Relaxed structures from a DFT study of P substituting for Al at the Σ3 (111)[1-10] symmetric tilt grain boundary in CsCl-type NiAl

They can include metastable forms and reference structures, such as a clean host or a free molecule. Learned potentials proposed many of the starting structures, and made any amorphous part.

A bicrystal and its third vector (Al63Ni64P), relaxed in r2SCAN:
128
Lattice="8.0999 0 -0.0001 4.05 7.0148 -0.0001 -0.0003 -0.0002 27.13" pbc="T T T"
Al 1.015 0.587 -0.001
Al 5.066 0.587 -0.001
Al 3.04 4.094 -0.001
Al 7.09 4.094 0.001
Ni 5.066 2.925 1.181
Ni 9.115 2.925 1.181
Ni 7.09 6.431 1.181
Ni 11.14 6.432 1.181
Al 3.04 1.756 1.754
Al 7.091 1.757 1.759
Al 5.066 5.263 1.759
Al 9.115 5.263 1.759
Ni 1.017 0.587 2.577
Ni 5.065 0.587 2.576
Ni 3.041 4.093 2.577
Ni 7.091 4.094 2.581
Al 5.069 2.927 3.526
Al 9.116 2.927 3.526
Al 7.093 6.431 3.526
Al 11.143 6.434 3.522
Ni 3.043 1.758 4.279
Ni 7.093 1.756 4.291
Ni 5.068 5.266 4.291
Ni 9.119 5.265 4.291
Al 1.021 0.59 5.106
Al 5.066 0.59 5.106
Al 3.044 4.093 5.106
Al 7.094 4.096 5.12
Ni 5.067 2.926 5.983
Ni 9.123 2.926 5.983
Ni 7.095 6.438 5.983
Ni 11.145 6.435 5.972
Al 3.045 1.758 6.786
Al 7.095 1.762 6.778
Al 5.073 5.264 6.778
Al 9.116 5.264 6.777
Ni 1.016 0.587 7.569
Ni 5.072 0.587 7.569
Ni 3.044 4.1 7.569
Ni 7.094 4.096 7.61
Al 11.145 6.435 8.44
Al 5.064 2.924 8.452
Al 9.126 2.924 8.452
Al 7.095 6.442 8.452
Ni 7.095 1.769 9.262
Ni 5.079 5.261 9.262
Ni 9.111 5.261 9.261
Ni 3.045 1.759 9.364
Al 0.977 0.565 10.011
Al 5.114 0.564 10.011
Al 3.045 4.148 10.011
Al 7.096 4.097 10.057
Ni 5.031 2.906 10.998
Ni 9.163 2.906 10.999
Ni 11.148 6.437 11.02
Ni 7.098 6.485 10.999
P 3.048 1.761 11.616
Al 7.097 1.749 11.817
Al 5.063 5.273 11.817
Al 9.132 5.273 11.817
Ni 1.174 0.678 12.357
Ni 4.923 0.678 12.357
Ni 3.048 3.925 12.357
Ni 7.098 4.099 12.389
Al 5.104 2.947 13.604
Al 9.091 2.947 13.604
Al 7.098 6.401 13.604
Al 11.147 6.437 13.559
Ni 1.002 0.579 14.736
Ni 5.094 0.579 14.736
Ni 3.048 4.123 14.736
Ni 7.098 4.098 14.771
Al 3.048 1.76 15.287
Al 7.097 1.762 15.349
Al 5.075 5.266 15.349
Al 9.12 5.266 15.349
Ni 11.148 6.436 16.14
Ni 5.066 2.925 16.156
Ni 9.129 2.925 16.156
Ni 7.097 6.444 16.156
Al 1.02 0.589 17.088
Al 5.071 0.589 17.088
Al 3.046 4.098 17.088
Al 7.096 4.097 17.105
Ni 3.045 1.758 17.826
Ni 7.095 1.752 17.87
Ni 5.064 5.269 17.87
Ni 9.125 5.269 17.871
Al 5.067 2.926 18.681
Al 9.122 2.926 18.681
Al 7.094 6.438 18.681
Al 11.144 6.435 18.684
Ni 1.017 0.588 19.545
Ni 5.069 0.588 19.544
Ni 3.044 4.097 19.544
Ni 7.093 4.096 19.551
Al 3.044 1.758 20.34
Al 7.094 1.758 20.354
Al 5.069 5.266 20.354
Al 9.119 5.266 20.354
Ni 5.067 2.926 21.152
Ni 9.121 2.926 21.152
Ni 7.094 6.437 21.152
Ni 11.144 6.435 21.16
Al 1.018 0.588 22.018
Al 5.068 0.588 22.018
Al 3.043 4.096 22.018
Al 7.093 4.096 22.02
Ni 3.043 1.757 22.834
Ni 7.093 1.757 22.844
Ni 5.067 5.265 22.844
Ni 9.119 5.265 22.844
Al 5.066 2.925 23.605
Al 9.118 2.925 23.605
Al 7.092 6.434 23.605
Al 11.142 6.433 23.609
Ni 7.09 4.094 24.549
Ni 1.015 0.586 24.55
Ni 5.066 0.586 24.55
Ni 3.04 4.094 24.55
Al 3.04 1.756 25.369
Al 7.09 1.755 25.374
Al 5.065 5.263 25.374
Al 9.115 5.263 25.374
Ni 5.064 2.924 25.948
Ni 9.115 2.924 25.948
Ni 7.09 6.432 25.948
Ni 11.14 6.432 25.95

A bicrystal and its third vector (Al31Ni32P), relaxed in r2SCAN:
64
Lattice="4.05 0 0 0 7.0148 0.002 0.0002 0.0077 27.1503" pbc="T T T"
Al 3.04 4.099 -0.001
Ni 1.015 2.93 1.179
Ni 3.04 6.437 1.178
Al 3.04 1.761 1.753
Al 1.015 5.267 1.755
Ni 1.015 0.593 2.571
Ni 3.04 4.098 2.578
Al 1.016 2.93 3.527
Al 3.041 6.434 3.521
Ni 3.041 1.757 4.278
Ni 1.016 5.267 4.28
Al 1.016 0.59 5.098
Al 3.041 4.093 5.113
Ni 1.016 2.918 5.991
Ni 3.041 6.439 5.976
Al 3.041 1.761 6.779
Al 1.016 5.258 6.76
Ni 1.016 0.582 7.557
Ni 3.041 4.097 7.597
Al 3.041 6.441 8.439
Al 1.016 2.92 8.456
Ni 1.016 5.259 9.223
Ni 3.04 1.772 9.349
Al 1.016 0.536 9.986
Al 3.041 4.158 10.038
Ni 1.017 2.869 11.027
Ni 3.041 6.513 11.057
P 3.042 1.744 11.609
Al 1.016 5.25 11.821
Ni 1.015 0.681 12.347
Ni 3.042 3.887 12.374
Al 3.042 6.432 13.597
Al 1.017 2.947 13.659
Ni 1.017 0.584 14.753
Ni 3.042 4.132 14.767
Al 3.042 1.775 15.339
Al 1.017 5.275 15.377
Ni 1.017 2.935 16.189
Ni 3.042 6.45 16.162
Al 1.017 0.601 17.108
Al 3.042 4.111 17.116
Ni 3.042 1.769 17.864
Ni 1.017 5.286 17.896
Al 1.017 2.941 18.704
Al 3.042 6.452 18.703
Ni 1.017 0.604 19.563
Ni 3.041 4.114 19.569
Al 3.042 1.774 20.365
Al 1.017 5.282 20.377
Ni 1.017 2.941 21.172
Ni 3.042 6.452 21.176
Al 1.016 0.605 22.037
Al 3.041 4.113 22.039
Ni 3.041 1.774 22.856
Ni 1.016 5.282 22.868
Al 1.016 2.943 23.624
Al 3.041 6.453 23.626
Ni 1.016 0.606 24.569
Ni 3.041 4.116 24.569
Al 3.041 1.776 25.389
Al 1.016 5.283 25.396
Ni 1.016 2.944 25.966
Ni 3.041 6.453 25.968
Al 1.016 0.601 27.147

A bicrystal and its third vector (Al15Ni16P), relaxed in r2SCAN:
32
Lattice="4.05 0 0.0005 2.025 3.5074 0.0008 0.0033 0.0043 27.2213" pbc="T T T"
Ni 5.066 2.927 1.18
Al 3.041 1.758 1.745
Ni 1.016 0.589 2.579
Al 5.066 2.927 3.524
Ni 3.041 1.758 4.263
Al 1.016 0.589 5.111
Ni 5.066 2.928 5.984
Al 3.041 1.758 6.752
Ni 1.016 0.589 7.6
Al 5.065 2.926 8.439
Ni 3.037 1.755 9.266
Al 1.015 0.589 10.017
Ni 5.075 2.936 11.157
P 3.047 1.765 11.575
Ni 1.032 0.605 12.384
Al 5.073 2.936 13.707
Ni 1.022 0.597 14.818
Al 3.048 1.766 15.425
Ni 5.073 2.935 16.245
Al 1.023 0.597 17.176
Ni 3.048 1.767 17.948
Al 5.073 2.936 18.769
Ni 1.023 0.597 19.634
Al 3.048 1.767 20.438
Ni 5.073 2.936 21.241
Al 1.023 0.597 22.109
Ni 3.048 1.767 22.928
Al 5.073 2.936 23.695
Ni 1.022 0.598 24.642
Al 3.047 1.767 25.459
Ni 5.072 2.936 26.039
Al 1.019 0.593 27.217
